Relaxed structures from a DFT study of the reaction MoCl4* → MoCl3* + Cl* on Mo(110) precovered with 8.0 Cl per nm²

They can include metastable forms and reference structures, such as a clean host or a free molecule. Learned potentials proposed many of the starting structures, and made any amorphous part.

A slab (Cl9Mo64), relaxed in rev-vdW-DF2 with the first 32 atoms held:
73
Lattice="10.9074 0 0 -3.6358 10.2836 0 0 0 25" pbc="T T F"
Mo 0 0 6
Mo 2.727 0 6
Mo 5.454 0 6
Mo 8.181 0 6
Mo -0.909 2.571 6
Mo 1.818 2.571 6
Mo 4.545 2.571 6
Mo 7.272 2.571 6
Mo -1.818 5.142 6
Mo 0.909 5.142 6
Mo 3.636 5.142 6
Mo 6.363 5.142 6
Mo -2.727 7.713 6
Mo 0 7.713 6
Mo 2.727 7.713 6
Mo 5.454 7.713 6
Mo 0.909 1.285 8.226
Mo 3.636 1.285 8.226
Mo 6.363 1.285 8.226
Mo 9.089 1.285 8.226
Mo 0 3.856 8.226
Mo 2.727 3.856 8.226
Mo 5.454 3.856 8.226
Mo 8.181 3.856 8.226
Mo -0.909 6.427 8.226
Mo 1.818 6.427 8.226
Mo 4.545 6.427 8.226
Mo 7.272 6.427 8.226
Mo -1.818 8.998 8.226
Mo 0.909 8.998 8.226
Mo 3.636 8.998 8.226
Mo 6.363 8.998 8.226
Mo 2.726 0.005 10.445
Mo 4.56 2.579 10.431
Mo 7.259 2.577 10.431
Mo 9.075 5.145 10.448
Mo 0.008 7.709 10.45
Mo 5.479 7.704 10.419
Mo 5.454 -0.001 10.455
Mo 8.181 0.002 10.464
Mo -0.887 2.552 10.484
Mo 1.823 2.562 10.472
Mo 0.919 5.145 10.499
Mo 3.629 5.144 10.45
Mo 6.373 5.154 10.505
Mo 2.709 7.716 10.511
Mo 8.171 7.697 10.462
Mo -3.627 10.282 10.469
Mo -1.773 9.043 12.526
Mo 3.711 8.982 12.544
Mo 3.594 1.269 12.556
Mo 9.028 1.337 12.554
Mo 5.396 3.819 12.557
Mo -0.058 3.857 12.556
Mo 1.838 6.417 12.647
Mo 6.346 1.275 12.682
Mo 2.788 3.775 12.673
Mo 8.232 3.78 12.69
Mo -0.893 6.445 12.651
Mo 4.57 6.462 12.674
Mo 7.289 6.464 12.653
Mo 6.369 9.01 12.68
Mo 0.915 9.032 12.76
Mo 0.928 1.228 12.925
Cl 2.543 0.145 14.609
Cl 10.039 0.444 14.603
Cl 6.471 3.001 14.605
Cl 1.056 3.14 14.618
Cl 3.221 5.505 14.573
Cl 8.613 5.481 14.566
Cl 0.512 7.28 14.601
Cl 6.008 7.346 14.616
Cl 2.62 9.838 14.585
